Relaxed structures: WRh8

The outermost plane of Rh on both faces of a (110) film of WRh8 was replaced by Co, Pd or Pt. The film has 18 atoms in its cell. They relaxed, at the in-plane lattice that an earlier step gave it.

A (110) film of WRh8, about 11 Å thick ({100} on the underlying cubic axes), relaxed in PBEsol (Quantum ESPRESSO):
18
Lattice="6.0067 0 0 -1.1995 3.6017 0 0 0 22.4796" pbc="T T F"
Rh 0 0 6.562
Rh 3.597 1.198 6.579
Rh 1.21 2.404 6.579
Rh 1.765 0.588 8.395
W -0.6 1.801 8.36
Rh 3.042 3.014 8.395
Rh 0 0 10.249
Rh 3.615 1.204 10.279
Rh 1.192 2.398 10.279
Rh 1.792 0.597 12.2
Rh -0.6 1.801 12.231
Rh 3.015 3.005 12.2
W 0 0 14.119
Rh 3.642 1.213 14.085
Rh 1.165 2.389 14.085
Rh 1.81 0.603 15.9
Rh -0.6 1.801 15.918
Rh 2.997 2.999 15.9

A (110) film of WRh8, about 11 Å thick ({100} on the underlying cubic axes), relaxed in LDA (our DFT code):
18
Lattice="6.0067 0 0 -1.1995 3.6017 0 0 0 22.4796" pbc="T T F"
Rh 0 0 6.632
Rh 3.596 1.198 6.654
Rh 1.211 2.404 6.654
Rh 1.765 0.588 8.435
W -0.6 1.801 8.396
Rh 3.042 3.014 8.435
Rh 0 0 10.267
Rh 3.614 1.204 10.292
Rh 1.193 2.398 10.292
Rh 1.793 0.597 12.187
Rh -0.6 1.801 12.213
Rh 3.015 3.005 12.187
Rh 3.642 1.213 14.044
Rh 1.166 2.389 14.044
W 0 0 14.084
Rh 1.811 0.603 15.826
Rh -0.6 1.801 15.848
Rh 2.997 2.999 15.826

A (110) film of WRh8, about 11 Å thick ({100} on the underlying cubic axes), relaxed in r2SCAN (our DFT code):
18
Lattice="6.0067 0 0 -1.1995 3.6017 0 0 0 22.4796" pbc="T T F"
Rh 0 0 6.527
Rh 3.599 1.199 6.544
Rh 1.208 2.403 6.544
W -0.6 1.801 8.341
Rh 1.758 0.586 8.373
Rh 3.049 3.016 8.373
Rh 0 0 10.235
Rh 3.617 1.205 10.269
Rh 1.191 2.397 10.269
Rh 1.79 0.596 12.21
Rh -0.6 1.801 12.245
Rh 3.017 3.005 12.21
W 0 0 14.138
Rh 3.649 1.215 14.106
Rh 1.159 2.386 14.106
Rh 1.808 0.602 15.936
Rh 2.999 3 15.936
Rh -0.6 1.801 15.953

A (110) film of WRh8, about 11 Å thick ({100} on the underlying cubic axes), with Co for the outermost Rh, spin-polarized, relaxed in PBEsol (Quantum ESPRESSO):
18
Lattice="6.0067 0 0 -1.1995 3.6017 0 0 0 22.3397" pbc="T T F"
Co 0 0 6.637
Co 3.643 1.213 6.666
Co 1.164 2.388 6.666
Rh 1.794 0.597 8.252
Rh 3.014 3.004 8.252
W -0.6 1.801 8.352
Rh 0 0 10.181
Rh 3.62 1.206 10.22
Rh 1.187 2.396 10.22
Rh 1.787 0.595 12.12
Rh 3.02 3.007 12.12
Rh -0.6 1.801 12.158
W 0 0 13.988
Rh 3.613 1.203 14.087
Rh 1.194 2.398 14.087
Co 1.764 0.588 15.673
Co -0.6 1.801 15.703
Co 3.043 3.014 15.673

A (110) film of WRh8, about 11 Å thick ({100} on the underlying cubic axes), with Pd for the outermost Rh, relaxed in PBEsol (Quantum ESPRESSO):
18
Lattice="6.0067 0 0 -1.1995 3.6017 0 0 0 22.3397" pbc="T T F"
Pd 0 0 6.397
Pd 3.607 1.201 6.436
Pd 1.2 2.4 6.436
Rh 1.756 0.585 8.327
Rh 3.052 3.017 8.327
W -0.6 1.801 8.365
Rh 0 0 10.166
Rh 3.623 1.206 10.194
Rh 1.185 2.395 10.194
Rh 1.784 0.594 12.146
Rh 3.023 3.007 12.146
Rh -0.6 1.801 12.174
W 0 0 13.975
Rh 3.651 1.216 14.013
Rh 1.156 2.386 14.013
Pd 1.8 0.6 15.903
Pd -0.6 1.801 15.942
Pd 3.007 3.002 15.903

A (110) film of WRh8, about 11 Å thick ({100} on the underlying cubic axes), with Pd for the outermost Rh, relaxed in LDA (our DFT code):
18
Lattice="6.0067 0 0 -1.1995 3.6017 0 0 0 22.3397" pbc="T T F"
Pd 0 0 6.479
Pd 3.606 1.201 6.52
Pd 1.201 2.401 6.52
Rh 1.757 0.585 8.37
W -0.6 1.801 8.402
Rh 3.051 3.017 8.37
Rh 0 0 10.182
Rh 3.622 1.206 10.206
Rh 1.186 2.395 10.206
Rh 1.785 0.595 12.134
Rh 3.022 3.007 12.134
Rh -0.6 1.801 12.158
W 0 0 13.937
Rh 3.65 1.216 13.97
Rh 1.157 2.386 13.97
Pd 1.801 0.6 15.82
Pd 3.006 3.002 15.82
Pd -0.6 1.801 15.861

A (110) film of WRh8, about 11 Å thick ({100} on the underlying cubic axes), with Pd for the outermost Rh, relaxed in r2SCAN (our DFT code):
18
Lattice="6.0067 0 0 -1.1995 3.6017 0 0 0 22.3397" pbc="T T F"
Pd 0 0 6.344
Pd 3.609 1.202 6.388
Pd 1.199 2.4 6.388
Rh 1.745 0.581 8.299
Rh 3.062 3.02 8.299
W -0.6 1.801 8.356
Rh 0 0 10.153
Rh 3.625 1.207 10.184
Rh 1.183 2.394 10.184
Rh 1.782 0.594 12.155
Rh -0.6 1.801 12.187
Rh 3.025 3.008 12.155
W 0 0 13.983
Rh 3.662 1.22 14.041
Rh 1.146 2.382 14.041
Pd 1.798 0.599 15.952
Pd -0.6 1.801 15.995
Pd 3.009 3.003 15.952

A (110) film of WRh8, about 11 Å thick ({100} on the underlying cubic axes), with Pt for the outermost Rh, relaxed in PBEsol (Quantum ESPRESSO):
18
Lattice="6.0067 0 0 -1.1995 3.6017 0 0 0 22.3397" pbc="T T F"
Pt 0 0 6.41
Pt 3.599 1.199 6.44
Pt 1.208 2.403 6.44
Rh 1.759 0.586 8.332
W -0.6 1.801 8.325
Rh 3.048 3.016 8.332
Rh 0 0 10.171
Rh 3.62 1.206 10.198
Rh 1.187 2.396 10.198
Rh 1.787 0.595 12.142
Rh 3.021 3.007 12.142
Rh -0.6 1.801 12.169
W 0 0 14.015
Rh 3.648 1.215 14.007
Rh 1.159 2.387 14.007
Pt 1.808 0.602 15.9
Pt -0.6 1.801 15.93
Pt 2.999 3 15.9

A (110) film of WRh8, about 11 Å thick ({100} on the underlying cubic axes), with Pt for the outermost Rh, relaxed in LDA (our DFT code):
18
Lattice="6.0067 0 0 -1.1995 3.6017 0 0 0 22.3397" pbc="T T F"
Pt 0 0 6.476
Pt 3.598 1.198 6.51
Pt 1.209 2.403 6.51
Rh 1.758 0.586 8.374
W -0.6 1.801 8.365
Rh 3.049 3.016 8.374
Rh 0 0 10.187
Rh 3.62 1.206 10.21
Rh 1.188 2.396 10.21
Rh 1.787 0.595 12.13
Rh 3.02 3.006 12.13
Rh -0.6 1.801 12.153
W 0 0 13.975
Rh 3.649 1.215 13.965
Rh 1.159 2.386 13.965
Pt 1.809 0.602 15.83
Pt 2.999 2.999 15.83
Pt -0.6 1.801 15.863

A (110) film of WRh8, about 11 Å thick ({100} on the underlying cubic axes), with Pt for the outermost Rh, relaxed in r2SCAN (our DFT code):
18
Lattice="6.0067 0 0 -1.1995 3.6017 0 0 0 22.3397" pbc="T T F"
Pt 0 0 6.367
Pt 3.6 1.199 6.397
Pt 1.208 2.403 6.397
Rh 1.752 0.584 8.311
W -0.6 1.801 8.307
Rh 3.055 3.018 8.311
Rh 0 0 10.155
Rh 3.623 1.207 10.189
Rh 1.184 2.395 10.189
Rh 1.784 0.594 12.151
Rh -0.6 1.801 12.184
Rh 3.023 3.008 12.151
W 0 0 14.032
Rh 3.655 1.217 14.029
Rh 1.152 2.384 14.029
Pt 1.807 0.602 15.943
Pt 3 3 15.943
Pt -0.6 1.801 15.972
